Relaxed crystal structures

Dy3CuGeSe7 (P63), relaxed in r2SCAN:
{"group": "P6_3", "cell": {"a": 10.233, "c": 6.168}, "sites": [["Dy", "6c", 0.1411, 0.3574, 0], ["Cu", "2a", 0, 0, 0.4269], ["Ge", "2b", "1/3", "2/3", 0.5833], ["Se", "2b", "1/3", "2/3", 0.2033], ["Se", "6c", 0.0931, 0.5718, 0.7463], ["Se", "6c", 0.1071, 0.2621, 0.4484]]}

Dy3CuGeS7 (P63), relaxed in r2SCAN:
{"group": "P6_3", "cell": {"a": 9.818, "c": 5.838}, "sites": [["Dy", "6c", 0.136, 0.3582, 0], ["Cu", "2a", 0, 0, 0.4333], ["Ge", "2b", "1/3", "2/3", 0.5817], ["S", "2b", "1/3", "2/3", 0.2065], ["S", "6c", 0.0982, 0.5768, 0.7412], ["S", "6c", 0.1015, 0.2587, 0.4545]]}

Er3CuSiS7 (P63), relaxed in r2SCAN:
{"group": "P6_3", "cell": {"a": 9.766, "c": 5.693}, "sites": [["Er", "6c", 0.1324, 0.358, 0], ["Cu", "2a", 0, 0, 0.4434], ["Si", "2b", "1/3", "2/3", 0.5891], ["S", "2b", "1/3", "2/3", 0.2196], ["S", "6c", 0.1047, 0.5809, 0.7393], ["S", "6c", 0.0984, 0.2591, 0.463]]}

Dy3AgGeS7 (P63), relaxed in r2SCAN:
{"group": "P6_3", "cell": {"a": 9.977, "c": 5.777}, "sites": [["Dy", "6c", 0.1333, 0.361, 0], ["Ag", "2a", 0, 0, 0.3957], ["Ge", "2b", "1/3", "2/3", 0.5845], ["S", "2b", "1/3", "2/3", 0.2057], ["S", "6c", 0.1016, 0.5806, 0.7463], ["S", "6c", 0.1072, 0.2751, 0.4605]]}

La3CuGeO7 (P63), relaxed in r2SCAN:
{"group": "P6_3", "cell": {"a": 8.925, "c": 4.895}, "sites": [["La", "6c", 0.1059, 0.3592, 0], ["Cu", "2a", 0, 0, 0.4803], ["Ge", "2b", "1/3", "2/3", 0.5658], ["O", "2b", "1/3", "2/3", 0.2107], ["O", "6c", 0.1282, 0.6018, 0.7093], ["O", "6c", 0.0729, 0.2481, 0.4882]]}

La3AgGeO7 (P63), relaxed in r2SCAN:
{"group": "P6_3", "cell": {"a": 8.964, "c": 5.051}, "sites": [["La", "6c", 0.1064, 0.366, 0], ["Ag", "2a", 0, 0, 0.3223], ["Ge", "2b", "1/3", "2/3", 0.564], ["O", "2b", "1/3", "2/3", 0.2183], ["O", "6c", 0.1304, 0.6019, 0.7129], ["O", "6c", 0.0941, 0.2722, 0.4471]]}

Nd3CuGeO7 (P63), relaxed in r2SCAN:
{"group": "P6_3", "cell": {"a": 8.748, "c": 4.821}, "sites": [["Nd", "6c", 0.1084, 0.3604, 0], ["Cu", "2a", 0, 0, 0.4805], ["Ge", "2b", "1/3", "2/3", 0.568], ["O", "2b", "1/3", "2/3", 0.2081], ["O", "6c", 0.1247, 0.6001, 0.7164], ["O", "6c", 0.0766, 0.2533, 0.4902]]}

La3CuSnO7 (P63), relaxed in r2SCAN:
{"group": "P6_3", "cell": {"a": 8.613, "c": 5.581}, "sites": [["La", "6c", 0.1311, 0.3641, 0], ["Cu", "2a", 0, 0, 0.3528], ["Sn", "2b", "1/3", "2/3", 0.5414], ["O", "2b", "1/3", "2/3", 0.1923], ["O", "6c", 0.105, 0.5816, 0.7165], ["O", "6c", 0.1058, 0.2572, 0.3999]]}

Ac3CuSnO7 (P63), relaxed in r2SCAN:
{"group": "P6_3", "cell": {"a": 8.961, "c": 5.626}, "sites": [["Ac", "6c", 0.1223, 0.3616, 0], ["Cu", "2a", 0, 0, 0.3703], ["Sn", "2b", "1/3", "2/3", 0.545], ["O", "2b", "1/3", "2/3", 0.1981], ["O", "6c", 0.1119, 0.5887, 0.71], ["O", "6c", 0.094, 0.2498, 0.411]]}

Ac3CuGeO7 (P63), relaxed in r2SCAN:
{"group": "P6_3", "cell": {"a": 9.245, "c": 4.973}, "sites": [["Ac", "6c", 0.1035, 0.3589, 0], ["Cu", "2a", 0, 0, 0.4927], ["Ge", "2b", "1/3", "2/3", 0.5625], ["O", "2b", "1/3", "2/3", 0.2117], ["O", "6c", 0.1345, 0.606, 0.6991], ["O", "6c", 0.0679, 0.2429, 0.496]]}

Y3CuGeO7 (P63), relaxed in r2SCAN:
{"group": "P6_3", "cell": {"a": 8.275, "c": 4.936}, "sites": [["Y", "6c", 0.1194, 0.365, 0], ["Cu", "2a", 0, 0, 0.3785], ["Ge", "2b", "1/3", "2/3", 0.5591], ["O", "2b", "1/3", "2/3", 0.2064], ["O", "6c", 0.1155, 0.5909, 0.7208], ["O", "6c", 0.1017, 0.2655, 0.4285]]}

Ac3AgGeO7 (P63), relaxed in r2SCAN:
{"group": "P6_3", "cell": {"a": 9.423, "c": 4.966}, "sites": [["Ac", "6c", 0.1028, 0.3668, 0], ["Ag", "2a", 0, 0, 0.5264], ["Ge", "2b", "1/3", "2/3", 0.5624], ["O", "2b", "1/3", "2/3", 0.2102], ["O", "6c", 0.1395, 0.6113, 0.7], ["O", "6c", 0.0571, 0.2599, 0.5087]]}

Er3AuGeS7 (P63), relaxed in PBEsol:
{"group": "P6_3", "cell": {"a": 9.787, "c": 5.683}, "sites": [["Er", "6c", 0.1323, 0.3596, 0], ["Au", "2a", 0, 0, 0.4538], ["Ge", "2b", "1/3", "2/3", 0.5839], ["S", "2b", "1/3", "2/3", 0.1979], ["S", "6c", 0.0969, 0.5787, 0.7506], ["S", "6c", 0.1072, 0.2791, 0.4716]]}

Tb3CuGeO7 (P63), relaxed in r2SCANh:
{"group": "P6_3", "cell": {"a": 8.353, "c": 4.809}, "sites": [["Tb", "6c", 0.1152, 0.363, 0], ["Cu", "2a", 0, 0, 0.4152], ["Ge", "2b", "1/3", "2/3", 0.5645], ["O", "2b", "1/3", "2/3", 0.2053], ["O", "6c", 0.1173, 0.5935, 0.723], ["O", "6c", 0.0925, 0.2632, 0.4549]]}

Tb3CuGeO7 (P63), relaxed in r2SCAN:
{"group": "P6_3", "cell": {"a": 8.365, "c": 4.824}, "sites": [["Tb", "6c", 0.1154, 0.3629, 0], ["Cu", "2a", 0, 0, 0.4174], ["Ge", "2b", "1/3", "2/3", 0.5641], ["O", "2b", "1/3", "2/3", 0.2047], ["O", "6c", 0.1168, 0.5933, 0.7231], ["O", "6c", 0.0926, 0.2632, 0.4544]]}
